Relaxed structures from a DFT study of F on C's site next to a vacancy of Si in SiC (P63mc)

They can include metastable forms and reference structures, such as a clean host or a free molecule. Learned potentials proposed many of the starting structures, and made any amorphous part.

A periodic cell (C199FSi199, charge +1, net moment 2 μB), relaxed in r2SCAN:
399
Lattice="15.3894 0 0 -7.6947 13.3276 0 0 0 20.1543" pbc="T T T"
Si 7.694 2.666 -0.002
Si 3.077 5.333 -0.002
Si 6.155 5.331 -0.002
Si 9.233 5.331 -0.002
Si -1.538 7.996 -0.001
Si 1.538 7.997 0
Si 4.615 7.996 -0.002
Si 0 10.662 -0.001
C -0.001 0.001 1.906
C 3.085 0.002 1.882
C 6.156 0.001 1.889
C 9.23 0.002 1.886
C 12.302 0.003 1.88
C 1.543 2.671 1.883
C 4.617 2.666 1.888
C 7.694 2.667 1.889
C 10.77 2.667 1.886
C 13.843 2.672 1.88
C 0.001 5.332 1.888
C 3.078 5.332 1.891
C 6.155 5.331 1.889
C 9.232 5.331 1.889
C 12.308 5.333 1.886
C -4.617 7.996 1.889
C -1.539 7.996 1.89
C 1.539 7.997 1.891
C 4.616 7.996 1.891
C 7.694 7.996 1.888
C -3.077 10.662 1.89
C 0 10.662 1.89
C 3.077 10.661 1.888
C 6.153 10.656 1.883
C 9.236 10.655 1.882
Si -0.005 1.813 2.474
Si 3.083 1.781 2.511
Si 6.158 1.778 2.518
Si 9.232 1.778 2.52
Si 12.304 1.782 2.518
Si 4.617 4.445 2.518
Si 7.694 4.443 2.52
Si 10.771 4.444 2.52
Si -1.543 4.452 2.518
Si 1.538 4.45 2.519
Si -3.077 7.107 2.52
Si 0 7.109 2.521
Si 3.076 7.109 2.52
Si 6.154 7.107 2.518
Si 9.234 7.106 2.518
Si -4.61 9.768 2.516
Si -1.536 9.772 2.52
Si 1.538 9.773 2.521
Si 4.61 9.77 2.519
Si 7.694 9.767 2.511
Si -6.128 12.423 2.471
Si -3.07 12.437 2.516
Si 0.001 12.439 2.52
Si 3.067 12.438 2.518
Si 6.123 12.425 2.474
C -0.003 1.795 4.405
C 3.079 1.777 4.412
C 6.155 1.777 4.416
C 9.232 1.778 4.415
C 12.307 1.779 4.407
C -1.54 4.443 4.405
C 1.537 4.436 4.419
C 4.616 4.443 4.416
C 7.693 4.443 4.416
C 10.771 4.444 4.415
C -3.078 7.109 4.415
C 0.001 7.106 4.417
C 3.078 7.108 4.418
C 6.155 7.109 4.416
C 9.233 7.109 4.416
C -4.619 9.776 4.416
C -1.539 9.774 4.417
C 1.542 9.774 4.417
C 4.621 9.779 4.419
C 7.695 9.773 4.412
C -6.142 12.431 4.405
C -3.081 12.439 4.416
C -0.001 12.439 4.415
C 3.077 12.44 4.405
C 6.139 12.433 4.405
Si 15.381 0.005 4.594
Si 3.092 0.012 5.03
Si 6.16 0.001 5.038
Si 9.234 0.002 5.044
Si 1.55 2.666 5.032
Si 4.624 2.67 5.037
Si 7.697 2.666 5.04
Si 10.768 2.668 5.045
Si -0.007 5.328 5.046
Si 3.077 5.331 5.039
Si 6.157 5.331 5.039
Si 9.234 5.329 5.04
Si 12.31 5.329 5.044
Si -4.615 7.992 5.038
Si -1.538 7.994 5.04
Si 1.538 7.997 5.042
Si 4.616 7.997 5.039
Si 7.695 7.988 5.037
Si 9.23 10.643 5.03
Si -3.074 10.66 5.039
Si 0.003 10.663 5.04
Si 3.077 10.67 5.046
Si 6.161 10.653 5.032
Si 12.299 0.024 5.065
Si 13.823 2.664 5.065
C 9.221 0.005 6.931
C 1.518 2.633 6.923
C 4.614 2.664 6.928
C 7.69 2.668 6.929
C 10.765 2.67 6.929
C -1.546 2.792 6.887
C 0.008 5.33 6.933
C 3.073 5.327 6.928
C 6.153 5.333 6.928
C 9.229 5.334 6.929
C 12.301 5.339 6.931
C -4.616 8.001 6.927
C -1.537 7.995 6.929
C 1.54 7.996 6.929
C 4.618 8.003 6.928
C 7.694 8 6.928
C -6.15 10.668 6.926
C -3.076 10.661 6.929
C 0.003 10.661 6.929
C 3.083 10.656 6.933
C 6.174 10.697 6.923
C -4.619 13.32 6.926
C -1.542 13.325 6.927
C 4.504 13.271 6.887
F -7.443 13.182 7.068
Si 4.64 0.893 7.566
Si 7.695 0.891 7.561
Si 10.786 0.896 7.563
Si 1.681 0.953 7.635
Si -0.029 3.536 7.574
Si 12.312 3.538 7.563
Si 3.085 3.558 7.566
Si 6.159 3.557 7.562
Si 9.234 3.554 7.561
Si -1.542 6.212 7.56
Si 1.535 6.221 7.564
Si 4.618 6.219 7.563
Si 7.694 6.216 7.562
Si 10.771 6.218 7.561
Si -3.072 8.88 7.562
Si 0.002 8.884 7.561
Si 3.075 8.888 7.564
Si 6.156 8.877 7.566
Si 9.241 8.863 7.566
Si 7.71 11.395 7.635
Si -4.599 11.54 7.574
Si -1.532 11.548 7.562
Si 1.544 11.557 7.56
Si 4.618 11.585 7.574
C 1.545 0.884 9.457
C 4.618 0.887 9.457
C 7.692 0.89 9.456
C 10.766 0.891 9.456
C 0.001 3.557 9.46
C 3.075 3.552 9.456
C 6.153 3.555 9.455
C 9.231 3.556 9.455
C 12.306 3.558 9.456
C -1.54 6.219 9.455
C 1.539 6.22 9.457
C 4.616 6.22 9.455
C 7.693 6.221 9.455
C 10.77 6.221 9.456
C -3.077 8.884 9.456
C 0.001 8.885 9.455
C 3.077 8.884 9.457
C 6.156 8.888 9.456
C 9.235 8.885 9.457
C -4.612 11.548 9.461
C 4.615 11.548 9.46
C 7.701 11.548 9.457
C -1.537 11.55 9.456
C 1.539 11.552 9.455
C 13.849 0.889 9.605
Si 9.236 0.002 10.078
Si 12.31 0.008 10.063
Si 15.373 0.009 10.077
Si 1.531 2.682 10.091
Si 4.619 2.668 10.084
Si 7.696 2.666 10.08
Si 10.773 2.665 10.078
Si 13.843 2.663 10.063
Si -0.002 5.333 10.08
Si 3.076 5.335 10.081
Si 6.155 5.332 10.081
Si 9.234 5.33 10.08
Si 12.311 5.328 10.078
Si -4.612 7.991 10.082
Si -1.536 7.993 10.08
Si 1.539 7.997 10.08
Si 4.612 7.996 10.081
Si 7.694 7.994 10.084
Si -6.14 10.653 10.096
Si -3.067 10.656 10.085
Si 0.004 10.661 10.08
Si 3.076 10.663 10.08
Si 6.137 10.661 10.091
Si -4.601 13.319 10.096
Si -1.532 13.326 10.082
C 3.08 -0.001 11.972
C 6.156 0 11.969
C 9.231 0 11.968
C -1.54 2.675 11.972
C 1.539 2.663 11.969
C 4.616 2.665 11.968
C 7.694 2.666 11.968
C 10.771 2.667 11.968
C -3.079 5.333 11.968
C 0 5.333 11.969
C 3.078 5.33 11.968
C 6.155 5.331 11.968
C 9.233 5.332 11.968
C -4.616 7.997 11.969
C -1.539 7.996 11.968
C 1.539 7.997 11.968
C 4.617 7.997 11.968
C 7.695 7.997 11.968
C -6.154 10.661 11.972
C -3.076 10.661 11.97
C 0 10.662 11.968
C 3.077 10.662 11.969
C 6.158 10.663 11.969
C -7.684 13.322 11.97
C 4.608 13.324 11.972
Si -0.007 1.779 12.596
Si 3.079 1.779 12.602
Si 6.158 1.777 12.599
Si 9.235 1.777 12.598
Si 12.312 1.777 12.594
Si -1.541 4.445 12.6
Si 1.537 4.445 12.6
Si 4.617 4.444 12.599
Si 7.695 4.442 12.598
Si 10.773 4.442 12.598
Si -3.077 7.107 12.599
Si 0 7.108 12.599
Si 3.077 7.109 12.599
Si 6.155 7.108 12.599
Si 9.234 7.106 12.599
Si -4.613 9.77 12.602
Si -1.536 9.772 12.6
Si 1.539 9.773 12.599
Si 4.614 9.774 12.6
Si 7.694 9.772 12.602
Si -6.153 12.438 12.606
Si -3.073 12.437 12.602
Si 0.002 12.439 12.599
Si 3.075 12.439 12.6
Si 6.151 12.444 12.596
C 0 1.776 14.492
C 3.078 1.777 14.494
C 6.155 1.777 14.494
C 9.233 1.777 14.493
C 12.311 1.778 14.493
C -1.539 4.445 14.496
C 1.539 4.442 14.494
C 4.617 4.443 14.493
C 7.694 4.443 14.493
C 10.772 4.443 14.493
C -3.078 7.109 14.494
C 0 7.109 14.494
C 3.078 7.108 14.493
C 6.156 7.108 14.493
C 9.234 7.108 14.494
C -4.616 9.773 14.495
C -1.539 9.773 14.494
C 1.539 9.773 14.494
C 4.617 9.774 14.494
C 7.695 9.774 14.494
C -6.154 12.438 14.498
C -3.077 12.439 14.495
C -0.001 12.439 14.494
C 3.075 12.438 14.496
C 6.156 12.44 14.492
Si -0.001 0 15.114
Si 3.079 0 15.117
Si 6.157 0 15.116
Si 9.233 0 15.116
Si 12.31 0.001 15.113
Si -1.541 2.667 15.113
Si 1.538 2.665 15.115
Si 4.618 2.666 15.116
Si 7.695 2.666 15.115
Si 10.772 2.666 15.114
Si -3.079 5.332 15.116
Si -0.001 5.332 15.116
Si 3.078 5.331 15.116
Si 6.156 5.331 15.116
Si 9.234 5.331 15.115
Si -4.616 7.995 15.116
Si -1.539 7.996 15.117
Si 1.538 7.997 15.116
Si 4.616 7.997 15.116
Si 7.695 7.996 15.116
Si -6.155 10.661 15.117
Si -3.076 10.661 15.117
Si 0 10.662 15.117
Si 3.076 10.663 15.116
Si 6.155 10.663 15.115
C 0 0 17.005
C 3.078 0 17.007
C 6.156 0 17.006
C 9.232 0 17.006
C 12.311 0 17.005
C -1.539 2.666 17.005
C 1.539 2.666 17.005
C 4.617 2.666 17.005
C 7.694 2.666 17.005
C 10.771 2.666 17.004
C -3.079 5.332 17.006
C 0 5.332 17.006
C 3.078 5.332 17.005
C 6.155 5.331 17.006
C 9.233 5.331 17.005
C -4.617 7.997 17.006
C -1.539 7.997 17.006
C 1.539 7.997 17.006
C 4.616 7.997 17.005
C 7.694 7.996 17.005
C -6.156 10.662 17.007
C -3.077 10.662 17.006
C 0 10.662 17.006
C 3.077 10.662 17.006
C 6.156 10.662 17.005
Si 1.538 0.889 17.631
Si 4.619 0.89 17.633
Si 7.694 0.889 17.634
Si 10.771 0.89 17.632
Si 13.849 0.889 17.63
Si -0.001 3.556 17.631
Si 3.078 3.555 17.632
Si 6.156 3.555 17.634
Si 9.233 3.555 17.634
Si 12.31 3.555 17.632
Si -1.539 6.22 17.635
Si 1.539 6.22 17.634
Si 4.616 6.22 17.634
Si 7.694 6.219 17.634
Si 10.772 6.219 17.634
Si -3.078 8.884 17.635
Si 0 8.885 17.635
Si 3.077 8.885 17.634
Si 6.155 8.884 17.632
Si 9.234 8.883 17.633
Si -4.615 11.55 17.632
Si -1.538 11.551 17.635
Si 1.538 11.551 17.635
Si 4.615 11.551 17.631
Si 7.694 11.551 17.631
C 1.539 0.889 19.533
C 4.618 0.89 19.53
C 7.694 0.89 19.531
C 10.77 0.89 19.528
C 13.85 0.889 19.532
C -0.001 3.555 19.529
C 3.079 3.555 19.53
C 6.156 3.555 19.531
C 9.232 3.555 19.53
C 12.309 3.556 19.528
C -1.539 6.22 19.531
C 1.539 6.22 19.531
C 4.616 6.22 19.532
C 7.694 6.219 19.531
C 10.771 6.22 19.531
C -3.078 8.885 19.532
C 0 8.885 19.532
C 3.077 8.885 19.531
C 6.155 8.884 19.53
C 9.233 8.883 19.53
C -4.616 11.55 19.53
C -1.539 11.551 19.532
C 1.538 11.551 19.531
C 4.615 11.551 19.529
C 7.694 11.551 19.533
Si -0.001 0.001 20.139
Si 3.083 0.001 20.141
Si 12.305 0.001 20.142
Si -1.543 2.671 20.142
Si 1.54 2.671 20.142
Si -6.154 10.657 20.141
Si 6.152 10.658 20.142
Si 6.157 0 20.152
Si 9.231 0.001 20.151
Si 4.618 2.667 20.15
Si 10.77 2.667 20.151
Si -3.079 5.333 20.151
Si 0 5.334 20.151
Si -4.616 7.995 20.152
Si 7.694 7.994 20.15
Si -3.075 10.661 20.151
Si 3.076 10.661 20.151

A periodic cell (C199FSi199, net moment 1 μB), relaxed in r2SCAN:
399
Lattice="15.3894 0 0 -7.6947 13.3276 0 0 0 20.1543" pbc="T T T"
Si 6.156 0 -0.002
Si 7.695 2.666 -0.002
Si 6.156 5.332 -0.001
Si 9.232 5.331 -0.001
Si 4.618 7.998 -0.001
Si 7.694 7.997 -0.001
Si 10.771 7.997 -0.001
Si -3.079 10.662 -0.001
Si 0 10.663 -0.001
Si 3.078 10.662 -0.002
Si 6.155 10.662 -0.001
Si 9.232 10.662 -0.002
C 3.078 -0.001 1.887
C 6.155 0 1.889
C 9.232 -0.001 1.887
C 1.54 2.665 1.886
C 4.617 2.666 1.889
C 7.693 2.665 1.889
C 10.771 2.665 1.887
C 13.849 2.665 1.884
C 0 5.332 1.886
C 3.08 5.332 1.888
C 6.156 5.331 1.89
C 9.232 5.331 1.89
C 12.309 5.332 1.886
C -4.618 7.997 1.889
C -1.54 7.997 1.888
C 1.539 7.997 1.89
C 4.617 7.997 1.89
C 7.694 7.996 1.89
C -6.156 10.661 1.888
C -3.079 10.662 1.89
C -0.001 10.661 1.89
C 3.077 10.661 1.888
C 6.155 10.661 1.889
C 4.615 13.326 1.887
C 7.694 13.326 1.885
Si -0.002 1.774 2.505
Si 3.08 1.775 2.51
Si 6.157 1.776 2.518
Si 9.231 1.775 2.517
Si 12.308 1.775 2.51
Si -1.543 4.443 2.504
Si 1.542 4.444 2.505
Si 4.619 4.443 2.517
Si 7.695 4.442 2.52
Si 10.77 4.442 2.516
Si -3.08 7.109 2.515
Si -0.001 7.111 2.51
Si 3.079 7.11 2.517
Si 6.156 7.108 2.52
Si 9.233 7.108 2.52
Si -4.618 9.773 2.519
Si -1.54 9.774 2.518
Si 1.539 9.775 2.519
Si 4.617 9.775 2.52
Si 7.694 9.774 2.52
Si -6.156 12.437 2.515
Si -3.078 12.438 2.518
Si -0.001 12.439 2.519
Si 3.075 12.438 2.517
Si 6.154 12.438 2.518
C -0.001 1.775 4.405
C 3.082 1.773 4.413
C 6.154 1.775 4.416
C 9.23 1.774 4.41
C 12.306 1.774 4.408
C -1.541 4.442 4.404
C 1.542 4.444 4.408
C 4.617 4.442 4.416
C 7.695 4.441 4.416
C 10.772 4.441 4.412
C -3.079 7.109 4.41
C -0.001 7.113 4.413
C 3.078 7.108 4.416
C 6.156 7.108 4.416
C 9.233 7.107 4.416
C -4.618 9.772 4.415
C -1.54 9.772 4.416
C 1.537 9.772 4.416
C 4.616 9.774 4.416
C 7.693 9.773 4.416
C -6.155 12.437 4.408
C -3.079 12.438 4.416
C -0.003 12.437 4.415
C 3.073 12.436 4.409
C 6.154 12.439 4.412
Si 1.545 2.659 4.992
Si 4.621 2.665 5.036
Si 7.695 2.663 5.039
Si 10.765 2.662 5.036
Si 13.839 2.658 5.002
Si -0.002 5.34 4.992
Si 3.084 5.334 5.033
Si 6.159 5.332 5.039
Si 9.234 5.33 5.041
Si 12.306 5.334 5.031
Si -1.545 7.998 5.037
Si 1.542 8 5.037
Si 4.62 7.999 5.039
Si 7.695 7.997 5.041
Si 10.77 7.996 5.039
Si -3.081 10.66 5.039
Si -0.002 10.662 5.039
Si 3.077 10.663 5.04
Si 6.155 10.664 5.043
Si 9.232 10.66 5.04
Si -4.619 13.32 5.037
Si -1.54 13.325 5.039
Si 1.537 13.325 5.039
Si 4.61 13.322 5.039
Si 7.696 13.32 5.034
C 0.007 0.001 6.91
C 3.074 0.003 6.929
C 12.299 0 6.908
C 1.543 2.666 6.926
C 4.613 2.665 6.929
C 7.693 2.662 6.927
C 10.769 2.657 6.912
C 13.842 2.655 6.933
C -3.075 5.331 6.914
C 0.002 5.333 6.927
C 3.08 5.332 6.931
C 6.157 5.33 6.929
C 9.237 5.327 6.93
C -1.538 7.989 6.93
C 1.537 7.992 6.929
C 4.618 7.997 6.929
C 7.695 7.996 6.929
C 10.773 7.993 6.928
C -3.079 10.66 6.929
C -0.003 10.658 6.928
C 3.075 10.66 6.927
C 6.155 10.667 6.931
C 9.232 10.661 6.928
C -1.543 13.326 6.928
C 1.534 13.324 6.926
Si -0.015 3.543 7.231
Si 1.525 0.873 7.55
Si 13.843 0.848 7.601
Si 4.616 0.884 7.559
Si 7.695 0.885 7.561
Si 10.774 0.885 7.56
Si 9.238 3.547 7.565
Si 3.09 3.562 7.554
Si 6.16 3.553 7.559
Si 12.291 3.554 7.567
Si -1.556 6.215 7.551
Si 1.552 6.225 7.555
Si 4.626 6.225 7.56
Si 7.7 6.219 7.562
Si 10.774 6.215 7.565
Si -3.082 8.882 7.558
Si -0.002 8.885 7.559
Si 3.08 8.889 7.56
Si 6.158 8.891 7.562
Si 9.234 8.885 7.561
Si -4.622 11.547 7.558
Si -1.541 11.548 7.56
Si 1.538 11.55 7.561
Si 4.614 11.559 7.571
Si 7.693 11.556 7.571
C 13.837 0.737 9.38
C 1.518 0.913 9.446
C 10.763 0.878 9.449
C 12.155 3.633 9.385
C 4.613 0.887 9.455
C 7.689 0.884 9.455
C 9.219 3.545 9.457
C 3.074 3.559 9.454
C 6.152 3.555 9.454
F 0.234 3.704 9.529
C -1.523 6.187 9.45
C 1.542 6.212 9.455
C 4.619 6.219 9.455
C 7.698 6.218 9.455
C 10.779 6.225 9.459
C -3.076 8.878 9.454
C -0.001 8.881 9.456
C 3.075 8.875 9.454
C 6.158 8.885 9.455
C 9.238 8.881 9.455
C -1.542 11.548 9.455
C 1.533 11.544 9.455
C 4.595 11.532 9.46
C 7.712 11.543 9.46
C -4.62 11.552 9.454
Si 12.336 0.021 10.066
Si 15.328 0.023 10.077
Si 10.783 2.646 10.086
Si 4.638 2.657 10.086
Si 7.695 2.66 10.082
Si 3.094 5.339 10.095
Si 6.163 5.332 10.081
Si 9.24 5.322 10.079
Si 12.312 5.3 10.103
Si -1.539 8.004 10.087
Si 1.544 8.016 10.087
Si 4.622 8.002 10.081
Si 7.697 7.997 10.079
Si 10.77 7.993 10.085
Si -3.078 10.662 10.081
Si -0.001 10.665 10.081
Si 3.076 10.66 10.081
Si 6.152 10.674 10.075
Si 9.229 10.658 10.083
Si -4.615 13.321 10.084
Si -1.536 13.324 10.08
Si 1.543 13.326 10.078
Si 1.686 2.585 10.159
Si 0.011 5.487 10.162
C -0.002 0.007 11.966
C 3.074 0.002 11.967
C 6.154 -0.001 11.968
C 9.233 -0.001 11.967
C 12.312 0.006 11.963
C 1.535 2.676 11.972
C 4.618 2.666 11.97
C 7.695 2.663 11.969
C 10.774 2.664 11.97
C -3.075 5.335 11.978
C 0.007 5.327 11.976
C 3.083 5.334 11.972
C 6.159 5.331 11.968
C 9.236 5.33 11.968
C -4.615 7.999 11.971
C -1.538 7.994 11.97
C 1.54 7.999 11.971
C 4.619 7.999 11.968
C 7.697 7.998 11.968
C -6.154 10.663 11.97
C -3.079 10.662 11.968
C -0.002 10.661 11.968
C 3.076 10.663 11.97
C 6.156 10.666 11.967
C -1.534 2.685 12.086
Si -0.06 1.796 12.582
Si 3.086 1.771 12.613
Si 6.163 1.775 12.602
Si 9.245 1.778 12.597
Si 12.357 1.803 12.573
Si -1.552 4.393 12.597
Si 1.548 4.449 12.612
Si 4.626 4.444 12.603
Si 7.701 4.441 12.598
Si 10.779 4.434 12.597
Si -3.082 7.101 12.604
Si 0.001 7.121 12.615
Si 3.084 7.116 12.604
Si 6.16 7.111 12.599
Si 9.235 7.106 12.598
Si -4.62 9.774 12.601
Si -1.54 9.776 12.601
Si 1.542 9.782 12.603
Si 4.619 9.782 12.597
Si 7.692 9.778 12.597
Si -6.172 12.445 12.596
Si -3.079 12.438 12.6
Si 0.004 12.441 12.599
Si 3.09 12.451 12.592
Si 6.151 12.453 12.592
C 0.02 1.769 14.502
C 3.08 1.779 14.497
C 6.156 1.777 14.495
C 9.231 1.777 14.494
C 12.297 1.77 14.501
C 1.538 4.444 14.497
C 4.618 4.444 14.495
C 7.696 4.443 14.494
C 10.776 4.443 14.496
C -1.537 4.472 14.511
C -3.079 7.114 14.497
C 0.002 7.113 14.499
C 3.079 7.11 14.495
C 6.157 7.109 14.493
C 9.234 7.108 14.494
C -4.617 9.775 14.496
C -1.539 9.775 14.494
C 1.539 9.775 14.496
C 4.617 9.775 14.493
C 7.694 9.775 14.493
C -6.155 12.438 14.493
C -3.079 12.44 14.493
C -0.001 12.439 14.494
C 3.077 12.438 14.492
C 6.156 12.443 14.494
Si 0.002 0.006 15.116
Si 6.156 0 15.116
Si 9.237 0.001 15.114
Si 12.309 0.008 15.114
Si -1.54 2.668 15.082
Si 1.533 2.659 15.121
Si 4.619 2.666 15.118
Si 7.698 2.665 15.116
Si 10.778 2.659 15.115
Si -3.073 5.334 15.121
Si -0.009 5.334 15.125
Si 3.078 5.332 15.119
Si 6.16 5.332 15.117
Si 9.239 5.329 15.115
Si -4.618 7.998 15.117
Si -1.543 7.998 15.119
Si 1.541 8.001 15.119
Si 4.62 8.001 15.116
Si 7.696 7.999 15.115
Si -6.157 10.664 15.115
Si -3.08 10.662 15.117
Si 0 10.664 15.117
Si 3.08 10.667 15.114
Si 6.156 10.67 15.113
Si -4.62 13.325 15.116
C 3.078 0.001 17.005
C 6.155 0 17.006
C 9.234 0 17.005
C -1.538 2.667 16.996
C 1.542 2.669 17.01
C 4.617 2.667 17.007
C 7.694 2.666 17.006
C 10.77 2.668 17.009
C 0.005 5.334 17.013
C 3.079 5.333 17.007
C 6.156 5.332 17.006
C 9.233 5.332 17.006
C 12.308 5.334 17.012
C -4.618 7.998 17.007
C -1.539 7.997 17.007
C 1.54 7.998 17.008
C 4.618 7.998 17.006
C 7.695 7.997 17.006
C -6.156 10.663 17.006
C -3.078 10.663 17.006
C 0 10.663 17.006
C 3.078 10.663 17.006
C 6.156 10.662 17.005
C -7.695 13.326 17.009
C 4.617 13.325 17.008
Si 1.536 0.889 17.633
Si 4.617 0.889 17.634
Si 7.696 0.889 17.634
Si 10.774 0.89 17.633
Si 13.849 0.892 17.628
Si -0.004 3.553 17.63
Si 3.078 3.555 17.636
Si 6.157 3.555 17.635
Si 9.235 3.555 17.635
Si 12.313 3.552 17.629
Si -1.54 6.219 17.635
Si 1.54 6.22 17.637
Si 4.618 6.221 17.635
Si 7.696 6.22 17.635
Si 10.771 6.22 17.637
Si -3.079 8.885 17.635
Si 0 8.886 17.635
Si 3.079 8.887 17.635
Si 6.157 8.887 17.634
Si 9.233 8.886 17.635
Si -4.618 11.551 17.634
Si -1.539 11.551 17.635
Si 1.54 11.552 17.634
Si 4.618 11.553 17.635
Si 7.693 11.552 17.635
C 1.539 0.888 19.531
C 4.617 0.889 19.531
C 7.694 0.889 19.531
C 10.772 0.888 19.531
C 13.85 0.889 19.529
C 0 3.554 19.53
C 3.079 3.555 19.532
C 6.156 3.555 19.532
C 9.232 3.555 19.532
C 12.311 3.554 19.529
C -1.539 6.221 19.532
C 1.541 6.221 19.533
C 4.618 6.221 19.531
C 7.694 6.22 19.532
C 10.77 6.221 19.533
C -3.079 8.885 19.532
C 0 8.885 19.532
C 3.078 8.885 19.532
C 6.156 8.885 19.532
C 9.233 8.885 19.531
C 4.617 11.549 19.532
C 7.694 11.549 19.532
C -4.617 11.551 19.531
C -1.539 11.551 19.532
C 1.539 11.55 19.531
Si 12.311 0 20.15
Si 15.388 -0.001 20.148
Si 1.539 2.666 20.147
Si 10.772 2.665 20.15
Si 13.849 2.665 20.146
Si 0 5.331 20.147
Si 12.309 5.331 20.149
Si 3.078 0 20.15
Si 9.233 0 20.152
Si 4.618 2.666 20.152
Si 3.08 5.332 20.151
Si -1.539 7.997 20.151
Si 1.54 7.998 20.152
